Relaxed structures from a DFT study of Al(N(CH3)2)Cp adsorbed on Al/Sc-terminated Al3Sc(111)

They can include metastable forms and reference structures, such as a clean host or a free molecule. Learned potentials proposed many of the starting structures, and made any amorphous part.

A slab (Al49C7H11NSc16), relaxed in rev-vdW-DF2 with the first 32 atoms held:
84
Lattice="11.5808 0 0 -5.7904 10.0292 0 0 0 25" pbc="T T F"
Sc 0 0 6
Al 2.895 0 6
Sc 5.79 0 6
Al 8.686 0 6
Al -1.448 2.507 6
Al 1.448 2.507 6
Al 4.343 2.507 6
Al 7.238 2.507 6
Sc -2.895 5.015 6
Al 0 5.015 6
Sc 2.895 5.015 6
Al 5.79 5.015 6
Al -4.343 7.522 6
Al -1.448 7.522 6
Al 1.448 7.522 6
Al 4.343 7.522 6
Al 1.448 0.836 8.364
Al 4.343 0.836 8.364
Al 7.238 0.836 8.364
Al 10.133 0.836 8.364
Sc 0 3.343 8.364
Al 2.895 3.343 8.364
Sc 5.79 3.343 8.364
Al 8.686 3.343 8.364
Al -1.448 5.85 8.364
Al 1.448 5.85 8.364
Al 4.343 5.85 8.364
Al 7.238 5.85 8.364
Sc -2.895 8.358 8.364
Al 0 8.358 8.364
Sc 2.895 8.358 8.364
Al 5.79 8.358 8.364
Sc 2.89 1.672 10.709
Sc 8.692 1.669 10.7
Al 4.346 4.203 10.749
Sc -0.003 6.685 10.697
Sc 5.791 6.699 10.7
Al -0.004 1.695 10.755
Al 5.8 1.673 10.79
Al -1.413 4.157 10.761
Al 1.431 4.177 10.782
Al 7.204 4.162 10.761
Al -2.896 6.719 10.757
Al 2.89 6.712 10.814
Al -4.323 9.177 10.761
Al -1.466 9.187 10.819
Al 1.447 9.188 10.811
Al 4.299 9.172 10.774
Al 4.437 2.595 13.021
Sc -2.888 5.013 13.041
Al 1.409 2.476 13.143
Sc 5.78 10.019 13.056
Al 7.273 2.55 13.187
Al -0.019 4.986 13.221
Sc 2.898 4.975 13.213
Al 5.82 5.018 13.194
Al -4.329 7.53 13.23
Al -1.476 7.482 13.168
Al 1.476 7.51 13.223
Al 2.913 9.987 13.203
Sc 5.777 0 13.322
Al -1.427 2.518 13.252
Al 4.338 7.517 13.265
Al -2.95 9.986 13.262
Al 4.148 1.36 15.251
H 2.416 5.431 15.631
N 5.545 0.153 15.716
H 7.083 1.603 15.974
H 1.195 3.083 16.043
C 2.901 4.508 15.98
H -1.63 8.581 15.967
C 2.248 3.297 16.221
H 0.069 8.146 16.283
H 1.801 9.947 16.256
C 6.761 0.637 16.39
C 4.25 4.4 16.434
H 5.002 5.184 16.373
C -0.685 8.948 16.395
C 3.192 2.38 16.813
C 4.439 3.129 16.966
H 6.596 0.759 17.479
H 2.888 1.563 17.475
H 5.337 2.769 17.463
H -0.834 9.123 17.48

A slab (Al49C7H11NSc16), relaxed in rev-vdW-DF2 with the first 32 atoms held:
84
Lattice="11.5808 0 0 -5.7904 10.0292 0 0 0 25" pbc="T T F"
Sc 0 0 6
Al 2.895 0 6
Sc 5.79 0 6
Al 8.686 0 6
Al -1.448 2.507 6
Al 1.448 2.507 6
Al 4.343 2.507 6
Al 7.238 2.507 6
Sc -2.895 5.015 6
Al 0 5.015 6
Sc 2.895 5.015 6
Al 5.79 5.015 6
Al -4.343 7.522 6
Al -1.448 7.522 6
Al 1.448 7.522 6
Al 4.343 7.522 6
Al 1.448 0.836 8.364
Al 4.343 0.836 8.364
Al 7.238 0.836 8.364
Al 10.133 0.836 8.364
Sc 0 3.343 8.364
Al 2.895 3.343 8.364
Sc 5.79 3.343 8.364
Al 8.686 3.343 8.364
Al -1.448 5.85 8.364
Al 1.448 5.85 8.364
Al 4.343 5.85 8.364
Al 7.238 5.85 8.364
Sc -2.895 8.358 8.364
Al 0 8.358 8.364
Sc 2.895 8.358 8.364
Al 5.79 8.358 8.364
Sc 2.887 1.684 10.694
Sc 8.692 1.69 10.701
Al -1.441 4.172 10.741
Al 1.435 4.168 10.743
Al -2.911 6.71 10.735
Al 2.905 6.704 10.729
Sc 5.786 6.681 10.714
Al -0.001 1.721 10.764
Al 5.787 1.664 10.816
Al 4.376 4.159 10.754
Al 7.193 4.158 10.76
Sc -0.002 6.662 10.79
Al -4.32 9.183 10.772
Al -1.461 9.193 10.809
Al 1.45 9.198 10.805
Al 4.306 9.183 10.781
Sc -0.004 0.035 13.05
Sc 2.913 5.036 13.023
Sc 8.659 5.032 13.019
Al -1.639 7.565 13.127
Al 1.631 7.585 13.11
Al 2.842 0.033 13.187
Al 8.721 0.042 13.208
Al 4.35 2.544 13.201
Al 7.23 2.533 13.217
Al -1.435 2.578 13.208
Al 1.438 2.558 13.198
Al 7.201 7.552 13.248
Al 5.782 4.995 13.259
Al 4.379 7.546 13.264
Sc -0.002 9.995 13.295
Al -0.012 5.033 13.485
Al -0.001 7.468 15.216
N 0.08 5.518 15.513
H 5.778 1.186 15.611
H 2.205 5.529 15.673
H -2.014 5.354 15.862
C 5.757 0.196 16.079
H 1.431 3.959 16.079
H -1.083 3.867 16.215
C 1.33 5.055 16.155
C -1.065 4.969 16.273
H -2.223 9.812 16.254
H 2.138 9.768 16.348
C -1.197 9.516 16.461
C 1.098 9.492 16.509
C -0.8 8.324 17.113
C 0.648 8.311 17.148
H 1.355 5.33 17.225
H -1.01 5.258 17.338
H -1.461 7.613 17.605
H 1.27 7.594 17.68

A slab (Al49C7H11NSc16), relaxed in rev-vdW-DF2 with the first 32 atoms held:
84
Lattice="11.5808 0 0 -5.7904 10.0292 0 0 0 25" pbc="T T F"
Sc 0 0 6
Al 2.895 0 6
Sc 5.79 0 6
Al 8.686 0 6
Al -1.448 2.507 6
Al 1.448 2.507 6
Al 4.343 2.507 6
Al 7.238 2.507 6
Sc -2.895 5.015 6
Al 0 5.015 6
Sc 2.895 5.015 6
Al 5.79 5.015 6
Al -4.343 7.522 6
Al -1.448 7.522 6
Al 1.448 7.522 6
Al 4.343 7.522 6
Al 1.448 0.836 8.364
Al 4.343 0.836 8.364
Al 7.238 0.836 8.364
Al 10.133 0.836 8.364
Sc 0 3.343 8.364
Al 2.895 3.343 8.364
Sc 5.79 3.343 8.364
Al 8.686 3.343 8.364
Al -1.448 5.85 8.364
Al 1.448 5.85 8.364
Al 4.343 5.85 8.364
Al 7.238 5.85 8.364
Sc -2.895 8.358 8.364
Al 0 8.358 8.364
Sc 2.895 8.358 8.364
Al 5.79 8.358 8.364
Al -0.016 1.696 10.734
Al 5.8 1.689 10.731
Sc 8.681 1.666 10.714
Sc -0.008 6.699 10.695
Sc 5.796 6.702 10.7
Al -4.336 9.186 10.741
Al -1.46 9.182 10.744
Sc 2.892 1.647 10.79
Al -1.423 4.168 10.772
Al 1.435 4.179 10.809
Al 4.345 4.181 10.806
Al 7.203 4.167 10.78
Al -2.896 6.735 10.764
Al 2.892 6.678 10.817
Al 1.482 9.173 10.754
Al 4.298 9.172 10.759
Sc 5.81 0.019 13.023
Sc 11.557 0.018 13.018
Sc -2.897 5.048 13.05
Al 1.259 2.555 13.121
Al 4.527 2.562 13.121
Al 10.099 2.537 13.249
Al -0.051 5.049 13.193
Al 5.828 5.052 13.203
Al 4.338 7.548 13.213
Al -4.33 7.589 13.202
Al -1.456 7.574 13.203
Al 1.457 7.556 13.206
Al 7.276 2.531 13.263
Sc 2.897 4.979 13.296
Al 2.89 10.009 13.258
Al 2.887 0.015 13.487
Al 2.895 2.447 15.219
N 2.891 0.496 15.519
H 2.938 6.197 15.612
H 0.777 0.426 15.771
H 5.004 0.412 15.777
C 2.915 5.208 16.081
H -4.165 8.922 16.153
H -1.644 8.913 16.151
C -4.101 10.022 16.219
C -1.702 10.013 16.221
H 5.086 4.733 16.327
H 0.724 4.811 16.277
C 1.751 4.507 16.473
C 4.045 4.467 16.5
C 2.145 3.312 17.123
C 3.593 3.288 17.142
H 1.706 0.273 17.288
H 4.072 0.261 17.291
H 1.484 2.609 17.625
H 4.217 2.564 17.664

A slab (Al49C7H11NSc16), relaxed in rev-vdW-DF2 with the first 32 atoms held:
84
Lattice="11.5808 0 0 -5.7904 10.0292 0 0 0 25" pbc="T T F"
Sc 0 0 6
Al 2.895 0 6
Sc 5.79 0 6
Al 8.686 0 6
Al -1.448 2.507 6
Al 1.448 2.507 6
Al 4.343 2.507 6
Al 7.238 2.507 6
Sc -2.895 5.015 6
Al 0 5.015 6
Sc 2.895 5.015 6
Al 5.79 5.015 6
Al -4.343 7.522 6
Al -1.448 7.522 6
Al 1.448 7.522 6
Al 4.343 7.522 6
Al 1.448 0.836 8.364
Al 4.343 0.836 8.364
Al 7.238 0.836 8.364
Al 10.133 0.836 8.364
Sc 0 3.343 8.364
Al 2.895 3.343 8.364
Sc 5.79 3.343 8.364
Al 8.686 3.343 8.364
Al -1.448 5.85 8.364
Al 1.448 5.85 8.364
Al 4.343 5.85 8.364
Al 7.238 5.85 8.364
Sc -2.895 8.358 8.364
Al 0 8.358 8.364
Sc 2.895 8.358 8.364
Al 5.79 8.358 8.364
Al -0.016 1.696 10.734
Al 5.8 1.689 10.731
Sc 8.682 1.667 10.714
Sc -0.008 6.699 10.696
Sc 5.797 6.703 10.7
Al -4.336 9.186 10.741
Al -1.46 9.183 10.744
Sc 2.892 1.647 10.79
Al -1.423 4.169 10.773
Al 1.435 4.18 10.81
Al 4.345 4.181 10.806
Al 7.203 4.168 10.78
Al -2.896 6.736 10.764
Al 2.892 6.679 10.816
Al 1.482 9.174 10.754
Al 4.298 9.172 10.76
Sc 5.811 0.02 13.023
Sc 11.558 0.019 13.019
Sc -2.896 5.049 13.05
Al 1.26 2.556 13.122
Al 4.529 2.562 13.119
Al 10.099 2.538 13.249
Al -0.05 5.051 13.195
Al 5.829 5.053 13.2
Al 4.338 7.549 13.213
Al -4.329 7.59 13.202
Al -1.456 7.575 13.204
Al 1.458 7.557 13.204
Al 7.277 2.531 13.263
Sc 2.897 4.981 13.295
Al 2.89 10.009 13.259
Al 2.889 0.017 13.488
Al 2.903 2.451 15.218
N 2.89 0.499 15.519
H 2.903 6.202 15.609
H 0.775 0.435 15.767
H 5.002 0.41 15.782
C 2.908 5.213 16.078
H -4.172 8.928 16.147
H -1.652 8.915 16.16
C -4.105 10.028 16.216
C -1.707 10.015 16.226
H 0.728 4.77 16.305
H 5.091 4.785 16.295
C 1.764 4.488 16.487
C 4.059 4.496 16.482
C 2.193 3.303 17.134
C 3.641 3.308 17.13
H 1.699 0.277 17.285
H 4.065 0.267 17.295
H 1.554 2.588 17.65
H 4.288 2.596 17.639

A slab (Al49C7H11NSc16), relaxed in rev-vdW-DF2 with the first 32 atoms held:
84
Lattice="11.5808 0 0 -5.7904 10.0292 0 0 0 25" pbc="T T F"
Sc 0 0 6
Al 2.895 0 6
Sc 5.79 0 6
Al 8.686 0 6
Al -1.448 2.507 6
Al 1.448 2.507 6
Al 4.343 2.507 6
Al 7.238 2.507 6
Sc -2.895 5.015 6
Al 0 5.015 6
Sc 2.895 5.015 6
Al 5.79 5.015 6
Al -4.343 7.522 6
Al -1.448 7.522 6
Al 1.448 7.522 6
Al 4.343 7.522 6
Al 1.448 0.836 8.364
Al 4.343 0.836 8.364
Al 7.238 0.836 8.364
Al 10.133 0.836 8.364
Sc 0 3.343 8.364
Al 2.895 3.343 8.364
Sc 5.79 3.343 8.364
Al 8.686 3.343 8.364
Al -1.448 5.85 8.364
Al 1.448 5.85 8.364
Al 4.343 5.85 8.364
Al 7.238 5.85 8.364
Sc -2.895 8.358 8.364
Al 0 8.358 8.364
Sc 2.895 8.358 8.364
Al 5.79 8.358 8.364
Sc 2.893 1.674 10.709
Al 5.814 1.67 10.749
Sc 8.693 1.675 10.696
Sc -0.005 6.69 10.696
Sc 5.789 6.704 10.701
Al -0.007 1.709 10.764
Al -1.427 4.17 10.754
Al 1.432 4.173 10.817
Al 4.344 4.198 10.788
Al 7.202 4.165 10.767
Al -2.897 6.736 10.768
Al 2.887 6.699 10.815
Al -4.33 9.187 10.752
Al -1.457 9.186 10.78
Al 1.457 9.189 10.807
Al 4.301 9.178 10.775
Al 4.469 2.56 13.018
Sc -2.894 5.025 13.046
Sc 11.566 -0.001 13.057
Al -2.948 10.01 13.131
Sc 5.755 0.031 13.22
Al -1.445 2.526 13.227
Al 7.268 2.536 13.202
Al -0.051 5.005 13.153
Al 5.832 5.029 13.182
Al -1.467 7.522 13.237
Al 1.445 7.569 13.219
Al 4.326 7.561 13.213
Al 2.881 10.028 13.242
Al 1.382 2.484 13.259
Sc 2.888 5.009 13.322
Al -4.332 7.549 13.262
Al 3.251 2.907 15.248
H 0.177 9.426 15.628
N 2.897 4.718 15.714
C 5.401 0.273 15.973
H 0.816 4.318 15.955
H 4.92 5.327 15.981
H -2.469 9.518 16.028
C 4.024 0.301 16.207
H 1.287 6.006 16.276
H 3.713 6.608 16.261
C 5.97 1.499 16.436
H 7.023 1.766 16.38
C 1.604 4.952 16.387
C 3.921 5.529 16.394
C 3.689 1.574 16.801
C 4.956 2.286 16.967
H 2.829 1.704 17.468
H 5.082 3.246 17.464
H 1.677 4.734 17.473
H 3.938 5.324 17.483
